Relaxed structures: C2/m CuAl(001) on Pnma NiSi(111)

5 cells of CuAl(001) on 3 of NiSi(111), with [1-10] along [1-10]; the film is strained by −2.0% and −4.1% in the plane and +2.8% along its normal. The learned potential PET-MAD placed the film on the substrate, for up to three pairs of terminations. DFT then relaxed up to 6 Å on each side of the interface, with the rest of the substrate held and the rest of the film rigid, and the same atoms of each slab alone.

The interface (75 Al, 75 Cu, 60 Ni and 60 Si atoms), relaxed in r2SCAN+rVV10:
270
Lattice="6.0976 0 0 0.6468 18.679 0 0 0 43.2" pbc="T T F"
Si 3.081 2.707 7.613
Si 1.264 8.934 7.613
Si 5.545 15.16 7.613
Si 0.781 0.235 7.793
Ni 4.714 1.145 7.805
Si 1.303 5.717 7.782
Si 5.062 6.461 7.793
Ni 2.897 7.371 7.805
Si 5.584 11.943 7.782
Si 3.245 12.688 7.793
Ni 1.08 13.597 7.805
Si 3.767 18.17 7.782
Ni 3.524 4.868 8.054
Ni 1.707 11.094 8.054
Ni 5.988 17.32 8.054
Si 5.37 3.432 8.184
Si 3.553 9.659 8.184
Si 1.736 15.885 8.184
Ni 1.428 3.71 8.921
Ni 5.708 9.936 8.921
Ni 3.891 16.163 8.921
Ni 2.388 1.226 9.241
Ni 0.571 7.452 9.241
Ni 4.851 13.678 9.241
Si 4.646 1.576 9.985
Si 2.829 7.802 9.985
Si 1.012 14.028 9.985
Ni 0.241 0.023 10.153
Ni 4.521 6.249 10.153
Ni 2.704 12.476 10.153
Si 3.125 4.47 10.3
Si 0.68 5.456 10.336
Si 1.308 10.696 10.3
Si 4.961 11.682 10.336
Si 5.589 16.923 10.3
Si 3.144 17.908 10.336
Ni 5.377 3.718 10.552
Ni 3.56 9.944 10.552
Ni 1.743 16.171 10.552
Si 0.983 2.192 10.698
Si 5.264 8.418 10.698
Si 3.447 14.644 10.698
Ni 3.217 2.489 11.471
Ni 1.4 8.715 11.471
Ni 5.681 14.942 11.471
Ni 4.185 0.007 11.706
Ni 2.368 6.234 11.706
Ni 0.551 12.46 11.706
Si 0.335 0.31 12.433
Si 4.616 6.536 12.433
Si 2.799 12.763 12.433
Ni 0.227 5.009 12.644
Ni 4.508 11.235 12.644
Ni 2.691 17.462 12.644
Si 4.916 3.246 12.787
Si 2.475 4.249 12.847
Si 3.099 9.472 12.787
Si 0.658 10.475 12.847
Si 1.282 15.698 12.787
Si 4.939 16.702 12.847
Ni 1.067 2.486 12.99
Ni 5.347 8.712 12.99
Ni 3.53 14.939 12.99
Si 2.776 0.959 13.201
Si 0.959 7.185 13.201
Si 5.239 13.411 13.201
Ni 5.013 1.247 13.913
Ni 3.199 7.475 13.924
Ni 1.396 13.721 13.917
Ni 4.187 5.017 14.184
Ni 2.383 11.205 14.172
Ni 6.617 17.465 14.174
Si 4.62 11.541 14.891
Si 2.769 17.753 14.925
Si 0.322 5.318 14.979
Ni 2.045 3.792 15.1
Ni 6.304 9.975 15.131
Ni 4.502 16.238 15.168
Si 0.621 2.008 15.254
Si 4.29 3.005 15.295
Si 4.894 8.218 15.304
Si 3.085 14.522 15.266
Si 0.645 15.482 15.342
Si 2.409 9.2 15.356
Ni 2.836 1.235 15.475
Ni 1.045 7.472 15.517
Si 0.908 12.122 15.541
Ni 5.342 13.69 15.529
Si 2.865 6.026 15.726
Si 5.202 18.409 15.705
Ni 3.18 12.542 16.335
Ni 0.674 0.019 16.377
Ni 4.089 10.039 16.522
Ni 5.15 6.318 16.616
Ni 6.027 3.701 16.659
Ni 2.328 16.252 16.723
Si 2.17 4.231 17.322
Ni 3.776 2.565 17.482
Ni 6.253 15.075 17.543
Si 4.488 16.551 17.458
Si 6.221 10.329 17.602
Ni 0.831 12.627 17.641
Si 2.362 0.765 17.839
Ni 2.089 8.906 17.796
Si 2.413 14.208 17.774
Si 5.906 1.738 17.863
Si 4.382 8.161 17.876
Si 2.479 11.154 17.924
Si 4.807 13.303 17.941
Ni 4.56 0.04 17.981
Ni 2.92 6.358 17.989
Si 4.56 4.585 18.137
Si 0.7 7.18 18.116
Si 1.047 17.405 18.256
Ni 0.606 5.07 18.661
Ni 1.478 2.701 18.793
Ni 4.226 10.292 18.913
Ni 3.217 17.458 19.159
Ni 6.133 8.877 19.507
Cu 5.475 16.445 19.527
Ni 3.791 14.552 19.607
Cu 1.604 15.546 19.586
Cu 5.878 11.746 19.7
Cu 3.57 1.856 19.798
Cu 2.769 4.441 19.778
Cu 1.026 0.578 19.858
Cu 4.806 5.985 19.899
Cu 1.715 13.115 19.878
Cu 3.549 8.183 20.024
Cu 2.149 10.579 20.14
Al 5.8 14.207 20.801
Al 3.747 12.395 20.874
Al 0.569 5.019 21.083
Al 1.709 2.568 21.209
Al 1.203 17.286 21.247
Al 5.305 1.287 21.261
Al 4.744 9.982 21.276
Al 2.991 6.269 21.372
Al 1.582 8.725 21.43
Al 4.09 16.28 21.416
Al 2.92 0.116 21.473
Al 4.241 3.781 21.602
Al 5.47 7.433 21.679
Al 2.095 14.552 21.83
Al 0.958 11.818 21.874
Cu 0.912 0.667 22.822
Cu 2.785 10.528 22.816
Cu 5.458 17.997 22.824
Cu 6.15 3.106 22.857
Cu 2.198 4.421 22.906
Cu 3.51 8.18 22.913
Cu 4.229 14.248 22.863
Cu 6.25 15.665 22.916
Cu 1.338 6.769 22.961
Cu 4.898 11.861 22.969
Cu 2.854 0.02 24.236
Al 4.906 1.387 24.196
Al 2.16 2.334 24.211
Al 3.512 6.07 24.246
Al 4.88 9.796 24.247
Al 2.834 12.615 24.167
Al 6.237 13.557 24.216
Al 1.476 17.296 24.241
Cu 4.179 3.716 24.252
Al 6.171 5.13 24.278
Cu 5.513 7.464 24.296
Al 1.453 8.886 24.267
Cu 0.81 11.225 24.29
Cu 2.166 14.948 24.298
Al 4.166 16.357 24.26
Cu 0.898 0.679 25.634
Cu 6.185 3.049 25.569
Cu 2.247 4.415 25.634
Cu 1.436 6.784 25.569
Cu 3.596 8.151 25.634
Cu 2.785 10.52 25.569
Cu 4.945 11.887 25.634
Cu 4.134 14.256 25.569
Cu 6.293 15.623 25.634
Cu 5.483 17.992 25.569
Al 2.798 0.011 26.922
Al 4.147 3.747 26.922
Al 5.496 7.483 26.922
Al 0.747 11.219 26.922
Al 2.096 14.954 26.922
Al 5.297 1.259 27.143
Al 0.548 4.994 27.143
Al 1.897 8.73 27.143
Al 3.246 12.466 27.143
Al 4.595 16.202 27.143
Al 1.695 2.509 27.359
Al 3.044 6.245 27.359
Al 4.393 9.98 27.359
Al 5.742 13.716 27.359
Al 0.993 17.452 27.359
Cu 3.594 1.841 28.649
Cu 4.943 5.576 28.649
Cu 6.292 9.312 28.649
Cu 1.543 13.048 28.649
Cu 2.892 16.784 28.649
Cu 5.753 3.206 28.712
Cu 1.004 6.942 28.712
Cu 2.353 10.678 28.712
Cu 3.702 14.414 28.712
Cu 5.051 18.15 28.712
Al 2.298 0.19 30.012
Al 5.742 1.107 30.04
Cu 1.644 2.518 30.026
Al 3.647 3.926 30.012
Al 0.993 4.843 30.04
Cu 2.993 6.253 30.026
Al 4.996 7.662 30.012
Al 2.342 8.578 30.04
Cu 4.342 9.989 30.026
Al 6.345 11.398 30.012
Al 3.691 12.314 30.04
Cu 5.691 13.725 30.026
Al 1.596 15.133 30.012
Al 5.04 16.05 30.04
Cu 0.942 17.461 30.026
Cu 3.633 1.835 31.338
Cu 4.982 5.571 31.338
Cu 6.331 9.306 31.338
Cu 1.582 13.042 31.338
Cu 2.931 16.778 31.338
Cu 5.779 3.192 31.365
Cu 1.03 6.928 31.365
Cu 2.379 10.664 31.365
Cu 3.728 14.4 31.365
Cu 5.077 18.135 31.365
Al 1.593 2.543 32.64
Al 2.942 6.279 32.64
Al 4.291 10.015 32.64
Al 5.64 13.751 32.64
Al 0.891 17.486 32.64
Al 2.73 0.047 32.877
Al 4.079 3.783 32.877
Al 5.428 7.519 32.877
Al 0.679 11.255 32.877
Al 2.028 14.991 32.877
Al 5.229 1.284 33.12
Al 0.48 5.019 33.12
Al 1.829 8.755 33.12
Al 3.178 12.491 33.12
Al 4.527 16.227 33.12
Cu 1.051 0.629 34.433
Cu 2.4 4.364 34.433
Cu 3.748 8.1 34.433
Cu 5.097 11.836 34.433
Cu 6.446 15.572 34.433
Cu 3.163 2 34.471
Cu 4.512 5.736 34.471
Cu 5.86 9.471 34.471
Cu 1.112 13.207 34.471
Cu 2.461 16.943 34.471
Al 1.04 2.729 35.62
Al 2.389 6.465 35.62
Al 3.738 10.2 35.62
Al 5.086 13.936 35.62
Al 6.435 17.672 35.62
Cu 5.157 1.315 35.703
Al 4.506 3.645 35.709
Cu 0.409 5.051 35.703
Al 5.855 7.38 35.709
Cu 1.758 8.787 35.703
Al 1.107 11.116 35.709
Cu 3.107 12.523 35.703
Al 2.455 14.852 35.709
Cu 4.455 16.258 35.703
Al 3.804 18.588 35.709

The strained slab of C2/m CuAl(001) alone (75 Al and 75 Cu atoms), relaxed in r2SCAN+rVV10:
150
Lattice="6.0976 0 0 0.6468 18.679 0 0 0 30.24" pbc="T T F"
Cu 1.173 0.549 7.231
Cu 3.476 1.802 7.239
Cu 2.576 4.221 7.173
Cu 5.194 11.73 7.229
Cu 4.653 5.606 7.288
Cu 3.676 8.159 7.341
Cu 2.795 10.518 7.342
Cu 1.351 12.994 7.258
Cu 6.408 15.672 7.294
Cu 5.513 18.048 7.334
Al 0.516 4.879 8.423
Al 2.78 6.271 8.47
Al 5.631 13.769 8.504
Al 4.35 16.235 8.53
Al 5.382 1.333 8.585
Al 1.714 2.5 8.62
Al 1.593 8.759 8.551
Al 3.294 12.493 8.556
Al 4.761 9.83 8.692
Al 1.361 17.329 8.688
Al 2.968 0.089 8.925
Al 4.201 3.725 8.895
Al 5.437 7.256 8.93
Al 0.88 11.31 8.937
Al 2.052 14.784 8.909
Cu 6.144 3.065 10.241
Cu 2.189 4.43 10.246
Cu 1.345 6.807 10.244
Cu 3.507 8.148 10.234
Cu 2.806 10.51 10.2
Cu 4.073 14.283 10.221
Cu 6.227 15.628 10.246
Cu 5.528 17.991 10.209
Cu 0.92 0.667 10.279
Cu 4.936 11.886 10.265
Al 4.859 1.399 11.546
Al 3.507 6.072 11.536
Al 2.802 12.601 11.539
Al 4.155 16.356 11.549
Cu 2.863 0.005 11.607
Al 2.185 2.341 11.59
Cu 4.178 3.739 11.593
Al 6.181 5.141 11.554
Cu 5.511 7.467 11.597
Al 1.441 8.886 11.558
Al 4.866 9.797 11.606
Cu 0.797 11.215 11.603
Al 6.227 13.55 11.551
Cu 2.132 14.936 11.597
Al 1.483 17.265 11.617
Cu 6.172 3.048 12.886
Cu 1.424 6.784 12.886
Cu 2.772 10.52 12.886
Cu 4.121 14.255 12.886
Cu 5.47 17.991 12.886
Cu 0.885 0.678 12.951
Cu 2.234 4.414 12.951
Cu 3.583 8.15 12.951
Cu 4.932 11.886 12.951
Cu 6.281 15.622 12.951
Al 2.785 0.01 14.239
Al 4.134 3.746 14.239
Al 5.483 7.482 14.239
Al 0.734 11.218 14.239
Al 2.083 14.953 14.239
Al 5.284 1.258 14.46
Al 0.536 4.994 14.46
Al 1.884 8.729 14.46
Al 3.233 12.465 14.46
Al 4.582 16.201 14.46
Al 1.683 2.508 14.676
Al 3.031 6.244 14.676
Al 4.38 9.98 14.676
Al 5.729 13.715 14.676
Al 0.981 17.451 14.676
Cu 3.582 1.84 15.966
Cu 5.74 3.206 16.029
Cu 4.931 5.576 15.966
Cu 0.991 6.941 16.029
Cu 6.279 9.311 15.966
Cu 2.34 10.677 16.029
Cu 1.531 13.047 15.966
Cu 3.689 14.413 16.029
Cu 2.88 16.783 15.966
Cu 5.038 18.149 16.029
Al 2.285 0.19 17.329
Cu 1.632 2.517 17.343
Al 3.634 3.925 17.329
Cu 2.981 6.252 17.343
Al 4.983 7.661 17.329
Cu 4.329 9.988 17.343
Al 6.332 11.397 17.329
Cu 5.678 13.724 17.343
Al 1.583 15.133 17.329
Cu 0.93 17.46 17.343
Al 5.73 1.106 17.357
Al 0.981 4.842 17.357
Al 2.33 8.578 17.357
Al 3.679 12.313 17.357
Al 5.028 16.049 17.357
Cu 3.621 1.834 18.655
Cu 5.767 3.191 18.682
Cu 4.97 5.57 18.655
Cu 1.018 6.927 18.682
Cu 6.318 9.306 18.655
Cu 2.367 10.663 18.682
Cu 1.57 13.041 18.655
Cu 3.716 14.399 18.682
Cu 2.919 16.777 18.655
Cu 5.064 18.135 18.682
Al 1.58 2.542 19.957
Al 2.929 6.278 19.957
Al 4.278 10.014 19.957
Al 5.627 13.75 19.957
Al 0.878 17.486 19.957
Al 2.718 0.047 20.195
Al 4.067 3.782 20.195
Al 5.415 7.518 20.195
Al 0.667 11.254 20.195
Al 2.016 14.99 20.195
Al 5.217 1.283 20.437
Al 0.468 5.019 20.437
Al 1.817 8.755 20.437
Al 3.166 12.49 20.437
Al 4.514 16.226 20.437
Cu 1.038 0.628 21.75
Cu 2.387 4.364 21.75
Cu 3.736 8.1 21.75
Cu 5.085 11.835 21.75
Cu 6.434 15.571 21.75
Cu 3.15 1.999 21.788
Cu 4.499 5.735 21.788
Cu 5.848 9.471 21.788
Cu 1.099 13.206 21.788
Cu 2.448 16.942 21.788
Al 1.027 2.728 22.937
Al 2.376 6.464 22.937
Al 3.725 10.199 22.937
Al 5.074 13.935 22.937
Al 6.423 17.671 22.937
Cu 5.145 1.314 23.02
Al 4.494 3.644 23.026
Cu 0.396 5.05 23.02
Al 5.843 7.38 23.026
Cu 1.745 8.786 23.02
Al 1.094 11.116 23.026
Cu 3.094 12.522 23.02
Al 2.443 14.851 23.026
Cu 4.443 16.258 23.02
Al 3.792 18.587 23.026

The interface (75 Al, 75 Cu, 60 Ni and 60 Si atoms), relaxed in r2SCAN+rVV10:
270
Lattice="6.0976 0 0 0.6468 18.679 0 0 0 43.2" pbc="T T F"
Si 3.081 2.707 7.361
Si 1.264 8.934 7.361
Si 5.545 15.16 7.361
Si 0.781 0.235 7.541
Si 1.303 5.717 7.53
Si 5.062 6.461 7.541
Si 5.584 11.943 7.53
Si 3.245 12.688 7.541
Si 3.767 18.17 7.53
Ni 4.714 1.145 7.553
Ni 2.897 7.371 7.553
Ni 1.08 13.597 7.553
Ni 3.524 4.868 7.802
Ni 1.707 11.094 7.802
Ni 5.988 17.32 7.802
Si 5.37 3.432 7.932
Si 3.553 9.659 7.932
Si 1.736 15.885 7.932
Ni 1.428 3.71 8.669
Ni 5.708 9.936 8.669
Ni 3.891 16.163 8.669
Ni 2.388 1.226 8.989
Ni 0.571 7.452 8.989
Ni 4.851 13.678 8.989
Si 4.646 1.576 9.733
Si 2.829 7.802 9.733
Si 1.012 14.028 9.733
Ni 0.241 0.023 9.901
Ni 4.521 6.249 9.901
Ni 2.704 12.476 9.901
Si 3.125 4.47 10.048
Si 1.308 10.696 10.048
Si 5.589 16.923 10.048
Si 0.68 5.456 10.084
Si 4.961 11.682 10.084
Si 3.144 17.908 10.084
Ni 5.377 3.718 10.3
Ni 3.56 9.944 10.3
Ni 1.743 16.171 10.3
Si 0.983 2.192 10.446
Si 5.264 8.418 10.446
Si 3.447 14.644 10.446
Ni 3.217 2.489 11.219
Ni 1.4 8.715 11.219
Ni 5.681 14.942 11.219
Ni 4.185 0.007 11.454
Ni 2.368 6.234 11.454
Ni 0.551 12.46 11.454
Si 0.335 0.31 12.181
Si 4.616 6.536 12.181
Si 2.799 12.763 12.181
Ni 0.227 5.009 12.393
Ni 4.508 11.235 12.393
Ni 2.691 17.462 12.393
Si 4.916 3.246 12.536
Si 3.099 9.472 12.536
Si 1.282 15.698 12.536
Si 2.475 4.249 12.595
Si 0.658 10.475 12.595
Si 4.939 16.702 12.595
Ni 1.067 2.486 12.738
Ni 5.347 8.712 12.738
Ni 3.53 14.939 12.738
Si 2.776 0.959 12.949
Si 0.959 7.185 12.949
Si 5.239 13.411 12.949
Ni 5.008 1.246 13.662
Ni 3.219 7.504 13.682
Ni 1.397 13.708 13.668
Ni 4.182 4.994 13.938
Ni 2.379 11.235 13.928
Ni 6.641 17.46 13.932
Si 0.325 5.317 14.683
Si 4.626 11.504 14.698
Si 2.785 17.771 14.666
Ni 4.495 16.218 14.828
Ni 2.009 3.761 14.868
Ni 6.364 10.021 14.931
Si 0.593 2.007 15.021
Si 3.106 14.451 15.017
Si 4.213 2.976 15.08
Si 4.954 8.232 15.054
Si 2.551 9.283 15.104
Si 0.647 15.462 15.066
Ni 1.103 7.51 15.228
Ni 5.359 13.691 15.213
Ni 2.828 1.228 15.261
Si 2.779 5.939 15.416
Si 5.211 18.4 15.423
Si 1.019 12.217 15.451
Ni 0.709 0.01 16.184
Ni 5.016 6.224 16.192
Ni 3.265 12.498 16.191
Ni 5.864 3.728 16.378
Ni 2.368 16.23 16.358
Ni 4.26 10.018 16.54
Si 1.99 4.128 17.15
Si 4.699 16.457 17.076
Si 0.408 10.497 17.212
Ni 2.065 8.892 17.335
Ni 6.465 15.011 17.344
Ni 3.686 2.555 17.419
Si 5.954 1.737 17.477
Si 0.548 7.256 17.542
Si 4.173 7.968 17.536
Si 5.041 13.203 17.504
Si 2.586 14.336 17.637
Ni 4.595 0.004 17.68
Ni 2.704 6.297 17.683
Ni 1.193 12.568 17.703
Si 2.291 0.833 17.751
Si 4.318 4.668 17.933
Si 0.995 17.184 17.938
Si 2.911 10.994 18.149
Ni 0.319 5.225 18.197
Ni 3.239 17.386 18.47
Ni 5.814 8.978 18.663
Ni 4.439 14.943 18.748
Ni 1.288 2.766 18.828
Ni 5.132 11.392 18.835
Al 0.547 14.031 19.708
Al 3.985 6.499 19.827
Al 2.149 8.908 19.781
Al 1.633 5.235 19.933
Al 3.611 13.007 19.935
Al 5.217 16.862 19.87
Cu 1.477 11.642 20.007
Cu 3.519 0.397 20.051
Al 5.639 1.684 20.074
Al 3.21 2.834 20.162
Cu 5.211 4.359 20.192
Cu 2.71 15.342 20.206
Cu 6.24 7.219 20.263
Al 1.954 17.673 20.315
Al 5.947 9.982 20.747
Cu 3.524 10.792 21.052
Cu 4.797 14.688 21.339
Cu 1.626 1.082 21.448
Cu 0.943 3.381 21.378
Cu 4.291 8.4 21.369
Cu 5.635 12.302 21.381
Cu 2.201 7.123 21.511
Cu 0.847 15.914 21.538
Cu 3.156 4.778 21.645
Cu 6.121 18.405 21.574
Al 1.476 11.585 22.622
Al 3.47 0.409 22.78
Al 4.989 4.064 22.794
Al 6.201 7.868 22.782
Al 2.786 15.305 22.774
Al 1.222 5.365 22.881
Al 2.607 9.121 22.887
Al 3.912 12.839 22.878
Al 5.208 16.545 22.945
Al 6.098 1.629 23.045
Al 2.461 2.91 23.245
Al 5.037 10.366 23.212
Al 6.398 14.051 23.166
Al 1.711 17.751 23.232
Al 3.821 6.569 23.254
Cu 2.235 13.399 24.444
Cu 4.34 2.195 24.508
Cu 5.719 5.934 24.535
Cu 1.756 7.304 24.515
Cu 0.91 9.683 24.47
Cu 3.052 11.026 24.509
Cu 3.611 17.147 24.53
Cu 5.786 18.484 24.499
Cu 0.403 3.559 24.613
Cu 4.403 14.748 24.59
Al 3.021 0.545 25.852
Al 0.368 1.461 25.88
Cu 2.368 2.872 25.866
Al 4.37 4.28 25.852
Al 1.717 5.197 25.88
Cu 3.716 6.608 25.866
Al 5.719 8.016 25.852
Al 3.066 8.933 25.88
Cu 5.065 10.344 25.866
Al 0.97 11.752 25.852
Al 4.415 12.668 25.88
Cu 6.414 14.079 25.866
Al 2.319 15.488 25.852
Al 5.763 16.404 25.88
Cu 1.665 17.815 25.866
Cu 4.358 2.181 27.178
Cu 0.42 3.548 27.242
Cu 5.707 5.917 27.178
Cu 1.768 7.284 27.242
Cu 0.958 9.653 27.178
Cu 3.117 11.019 27.242
Cu 2.307 13.389 27.178
Cu 4.466 14.755 27.242
Cu 3.656 17.125 27.178
Cu 5.815 18.491 27.242
Al 2.32 2.879 28.531
Al 3.668 6.615 28.531
Al 5.017 10.351 28.531
Al 6.366 14.087 28.531
Al 1.617 17.823 28.531
Al 3.47 0.391 28.751
Al 4.819 4.127 28.751
Al 6.167 7.863 28.751
Al 1.419 11.599 28.751
Al 2.768 15.334 28.751
Al 5.966 1.641 28.968
Al 1.217 5.377 28.968
Al 2.566 9.113 28.968
Al 3.915 12.849 28.968
Al 5.263 16.585 28.968
Cu 1.767 0.973 30.258
Cu 3.926 2.339 30.321
Cu 3.116 4.709 30.258
Cu 5.274 6.075 30.321
Cu 4.465 8.445 30.258
Cu 0.526 9.811 30.321
Cu 5.814 12.181 30.258
Cu 1.875 13.546 30.321
Cu 1.065 15.916 30.258
Cu 3.223 17.282 30.321
Al 3.914 0.242 31.642
Cu 5.913 1.653 31.606
Al 1.807 3.062 31.609
Al 5.263 3.978 31.642
Cu 1.164 5.388 31.606
Al 3.156 6.798 31.609
Al 0.514 7.714 31.642
Cu 2.513 9.124 31.606
Al 4.504 10.534 31.609
Al 1.863 11.45 31.642
Cu 3.862 12.86 31.606
Al 5.853 14.27 31.609
Al 3.212 15.186 31.642
Cu 5.211 16.596 31.606
Al 1.105 18.006 31.609
Cu 1.78 0.978 32.93
Cu 3.945 2.329 32.93
Cu 3.128 4.713 32.93
Cu 5.294 6.065 32.93
Cu 4.477 8.449 32.93
Cu 0.546 9.801 32.93
Cu 5.826 12.185 32.93
Cu 1.894 13.537 32.93
Cu 1.077 15.921 32.93
Cu 3.243 17.272 32.93
Al 5.84 1.677 34.297
Al 1.091 5.413 34.297
Al 2.44 9.149 34.297
Al 3.789 12.885 34.297
Al 5.138 16.62 34.297
Al 2.377 2.872 34.593
Al 3.726 6.608 34.593
Al 5.074 10.344 34.593
Al 6.423 14.08 34.593
Al 1.675 17.816 34.593
Al 3.429 0.405 34.662
Al 4.778 4.141 34.662
Al 6.127 7.877 34.662
Al 1.378 11.613 34.662
Al 2.727 15.348 34.662
Cu 1.414 1.103 35.945
Cu 0.577 3.501 35.901
Cu 2.763 4.839 35.945
Cu 1.926 7.236 35.901
Cu 4.112 8.575 35.945
Cu 3.275 10.972 35.901
Cu 5.46 12.311 35.945
Cu 4.624 14.708 35.901
Cu 0.712 16.047 35.945
Cu 5.973 18.444 35.901

The strained slab of C2/m CuAl(001) alone (75 Al and 75 Cu atoms), relaxed in r2SCAN+rVV10:
150
Lattice="6.0976 0 0 0.6468 18.679 0 0 0 28.8" pbc="T T F"
Cu 3.602 0.361 6.513
Al 5.597 1.77 6.516
Cu 4.951 4.097 6.513
Al 0.849 5.506 6.516
Cu 6.3 7.833 6.513
Al 2.198 9.241 6.516
Cu 1.551 11.569 6.513
Al 3.547 12.977 6.516
Cu 2.9 15.304 6.513
Al 4.895 16.713 6.515
Al 2.978 2.684 6.623
Al 4.327 6.42 6.624
Al 5.675 10.155 6.623
Al 0.927 13.891 6.623
Al 2.276 17.627 6.623
Cu 0.836 3.416 7.723
Cu 2.185 7.152 7.723
Cu 3.533 10.888 7.722
Cu 4.883 14.624 7.722
Cu 6.231 18.36 7.723
Cu 1.614 1.05 7.77
Cu 2.963 4.786 7.77
Cu 4.312 8.522 7.771
Cu 5.661 12.258 7.77
Cu 0.912 15.994 7.77
Al 3.527 0.394 9.086
Al 4.876 4.13 9.086
Al 6.225 7.865 9.086
Al 1.476 11.602 9.086
Al 2.825 15.337 9.086
Al 6.022 1.63 9.325
Al 1.274 5.366 9.325
Al 2.622 9.102 9.325
Al 3.971 12.837 9.325
Al 5.32 16.573 9.324
Al 2.421 2.871 9.555
Al 3.769 6.607 9.556
Al 5.118 10.342 9.555
Al 6.467 14.079 9.556
Al 1.718 17.814 9.555
Cu 4.32 2.221 10.842
Cu 5.669 5.957 10.842
Cu 0.92 9.693 10.843
Cu 2.269 13.429 10.842
Cu 3.618 17.165 10.842
Cu 0.385 3.572 10.882
Cu 1.734 7.308 10.882
Cu 3.083 11.044 10.883
Cu 4.432 14.779 10.883
Cu 5.781 18.515 10.882
Al 3.021 0.566 12.191
Al 0.368 1.482 12.219
Cu 2.368 2.893 12.205
Al 4.37 4.302 12.191
Al 1.717 5.218 12.219
Cu 3.716 6.629 12.205
Al 5.719 8.038 12.191
Al 3.066 8.954 12.219
Cu 5.065 10.365 12.205
Al 0.97 11.773 12.191
Al 4.415 12.69 12.219
Cu 6.414 14.101 12.205
Al 2.319 15.509 12.191
Al 5.763 16.426 12.219
Cu 1.665 17.836 12.205
Cu 4.358 2.203 13.517
Cu 5.707 5.939 13.517
Cu 0.958 9.674 13.517
Cu 2.307 13.41 13.517
Cu 3.656 17.146 13.517
Cu 0.42 3.569 13.582
Cu 1.769 7.305 13.582
Cu 3.117 11.041 13.582
Cu 4.466 14.776 13.582
Cu 5.815 18.512 13.582
Al 2.32 2.901 14.871
Al 3.668 6.637 14.871
Al 5.017 10.372 14.871
Al 6.366 14.108 14.871
Al 1.617 17.844 14.871
Al 3.47 0.412 15.091
Al 4.819 4.148 15.091
Al 6.168 7.884 15.091
Al 1.419 11.62 15.091
Al 2.768 15.356 15.091
Al 5.966 1.663 15.307
Al 1.217 5.399 15.307
Al 2.566 9.134 15.307
Al 3.915 12.87 15.307
Al 5.264 16.606 15.307
Cu 1.767 0.994 16.597
Cu 3.116 4.73 16.597
Cu 4.465 8.466 16.597
Cu 5.814 12.202 16.597
Cu 1.065 15.938 16.597
Cu 3.926 2.36 16.66
Cu 5.275 6.096 16.66
Cu 0.526 9.832 16.66
Cu 1.875 13.568 16.66
Cu 3.224 17.304 16.66
Cu 5.913 1.674 17.945
Al 1.807 3.084 17.948
Cu 1.164 5.41 17.945
Al 3.156 6.82 17.948
Cu 2.513 9.146 17.945
Al 4.504 10.555 17.948
Cu 3.862 12.881 17.945
Al 5.853 14.291 17.948
Cu 5.211 16.617 17.945
Al 1.105 18.027 17.948
Al 3.914 0.264 17.982
Al 5.263 3.999 17.982
Al 0.514 7.735 17.982
Al 1.863 11.471 17.982
Al 3.212 15.207 17.982
Cu 1.78 0.999 19.269
Cu 3.946 2.35 19.269
Cu 3.129 4.735 19.269
Cu 5.294 6.086 19.269
Cu 4.477 8.471 19.269
Cu 0.546 9.822 19.269
Cu 5.826 12.206 19.269
Cu 1.895 13.558 19.269
Cu 1.078 15.942 19.269
Cu 3.244 17.294 19.269
Al 5.84 1.698 20.636
Al 1.091 5.434 20.636
Al 2.44 9.17 20.636
Al 3.789 12.906 20.636
Al 5.138 16.642 20.636
Al 2.377 2.894 20.932
Al 3.726 6.629 20.932
Al 5.075 10.365 20.932
Al 6.423 14.101 20.932
Al 1.675 17.837 20.932
Al 3.429 0.426 21.002
Al 4.778 4.162 21.002
Al 6.127 7.898 21.002
Al 1.378 11.634 21.002
Al 2.727 15.37 21.002
Cu 0.577 3.522 22.24
Cu 1.926 7.258 22.24
Cu 3.275 10.993 22.24
Cu 4.624 14.729 22.24
Cu 5.973 18.465 22.24
Cu 1.414 1.125 22.284
Cu 2.763 4.86 22.284
Cu 4.112 8.596 22.284
Cu 5.461 12.332 22.284
Cu 0.712 16.068 22.284
